Relaxed structures from a DFT study of Ti on Zr's site in ZrO2 (P21/c)

They can include metastable forms, forms that only their symmetry keeps from distorting, and reference structures, such as a clean host or a free molecule. Many lattices were held, and may come from another functional. Learned potentials proposed many of the starting structures, and made any amorphous part.

A supercell with the defect (96 O, 1 Ti and 47 Zr atoms, charge +2, net moment 2 μB), relaxed in HSE06:
144
Lattice="-4.2917 -10.4497 -5.2508 4.2917 -10.4497 5.2508 -11.1685 5.2249 5.2802" pbc="T T T"
Zr -3.425 -10.227 -3.736
O -4.942 -9.108 -2.707
O -4.497 -11.78 -2.493
O -4.501 -6.67 -2.452
O -2.615 -14.755 -1.844
O -7.776 -9.551 -1.831
O -2.616 -4.376 -1.8
O -2.673 -9.337 -1.632
Zr -6.092 -10.689 -1.525
Zr -6.06 -5.468 -1.517
Ti -4.009 -8.092 -1.154
Zr -3.819 -13.282 -1.098
Zr -8.98 -8.061 -1.085
O -2.106 -17.383 -0.783
O -7.277 -12.183 -0.79
O -2.132 -12.115 -0.77
O -2.26 -6.96 -0.838
O -7.264 -6.935 -0.77
O -12.428 -6.89 -0.719
O -5.337 -9.157 -0.165
O -0.24 -19.622 -0.111
O -5.38 -14.42 -0.127
O -0.235 -14.389 -0.126
O -10.545 -9.165 -0.097
O -0.246 -9.141 -0.118
O -10.536 -3.952 -0.102
O -5.378 -3.994 -0.109
O -0.198 -3.921 -0.141
O -4.967 -11.734 0.128
O -4.873 -6.572 0.097
O -10.083 -6.493 0.157
O -3.026 -8.772 0.654
O -3.051 -13.956 0.789
O -8.188 -8.761 0.792
O -13.373 -3.516 0.849
O -8.199 -3.515 0.798
O -3.044 -3.529 0.792
Zr -1.344 -18.067 1.104
Zr -6.529 -12.868 1.106
Zr -1.339 -12.85 1.102
Zr -6.503 -7.619 1.105
Zr -1.233 -7.612 1.143
Zr -11.647 -2.399 1.123
Zr -6.494 -2.392 1.116
Zr -1.348 -2.393 1.097
Zr -11.653 -7.582 1.151
Zr -4.242 -15.455 1.536
Zr 0.918 -15.462 1.526
Zr -9.408 -10.228 1.541
Zr 0.927 -10.232 1.531
Zr -9.399 -5 1.543
Zr -4.252 -5.025 1.516
Zr 0.926 -4.972 1.523
Zr -4.258 0.217 1.531
Zr -4.308 -10.324 1.551
O -2.516 -16.562 1.84
O -2.558 -11.348 1.833
O -2.547 -6.21 1.775
O -2.536 -0.897 1.833
O -7.702 -11.37 1.86
O -12.886 -6.059 1.938
O -7.699 -6.134 1.853
O -7.692 -0.908 1.86
O -0.635 -14.357 2.51
O -5.81 -14.33 2.513
O -10.964 -9.094 2.526
O -5.815 -9.128 2.487
O -0.646 -9.095 2.503
O -10.975 -3.88 2.538
O -5.81 -3.893 2.509
O -0.661 -3.884 2.492
O -5.815 1.345 2.515
O -0.226 -11.798 2.749
O -5.362 -6.575 2.74
O -0.191 -6.562 2.741
O -5.358 -17.012 2.764
O -10.525 -11.793 2.78
O -5.353 -11.786 2.756
O -10.541 -6.55 2.792
O -10.497 -1.342 2.763
O -5.364 -1.346 2.76
O -3.437 -9.476 3.31
O -8.63 -14.758 3.428
O -3.469 -14.773 3.422
O 1.669 -9.564 3.424
O -8.639 -9.549 3.434
O -8.631 -4.32 3.432
O -3.471 -4.349 3.386
O -8.628 0.927 3.418
Zr -6.922 -15.887 3.742
Zr -6.946 -10.675 3.748
Zr -1.771 -10.672 3.725
Zr -6.924 -5.45 3.739
Zr -1.768 -5.446 3.73
Zr -6.922 -0.213 3.747
Zr -12.011 -0.13 3.691
Zr -12.08 -10.667 3.757
Zr -12.07 -5.428 3.793
Zr -4.673 -8.054 4.144
Zr -4.69 -2.853 4.147
Zr -9.835 -13.285 4.181
Zr -4.672 -13.293 4.168
Zr 0.471 -13.291 4.163
Zr -9.837 -8.061 4.172
Zr 0.487 -8.062 4.173
Zr -9.808 -2.83 4.158
Zr -9.799 2.417 4.173
O 2.19 -12.187 4.448
O -8.137 -12.161 4.499
O -2.984 -12.13 4.477
O -8.132 -6.935 4.487
O -2.97 -6.921 4.467
O -8.136 -1.692 4.491
O -6.236 -9.175 5.129
O -1.085 -9.195 5.131
O -6.258 -3.955 5.143
O -10.948 -11.708 5.423
O -5.795 -11.72 5.383
O -0.633 -11.743 5.379
O -10.954 -6.471 5.4
O -5.789 -6.497 5.38
O -0.634 -6.503 5.38
O -5.794 -1.271 5.391
O -11.019 -1.242 5.365
O -10.947 3.988 5.411
O -3.885 -8.77 6.003
O -3.912 -3.547 6.027
O -9.069 -8.747 6.076
O 1.243 -8.737 6.051
O -9.085 -3.493 6.068
O -9.059 1.747 6.079
Zr -7.354 -7.612 6.355
Zr -2.203 -7.613 6.36
Zr -7.355 -2.386 6.378
Zr -5.085 -10.236 6.77
Zr -5.117 -5.011 6.797
O -8.54 -11.352 7.132
O -3.419 -6.154 7.123
O -8.55 -6.123 7.108
O -8.562 -0.889 7.111
O -6.679 -9.123 7.763
O -6.68 -3.888 7.781
O -6.225 -6.578 8.019
Zr -7.788 -5.448 9.003
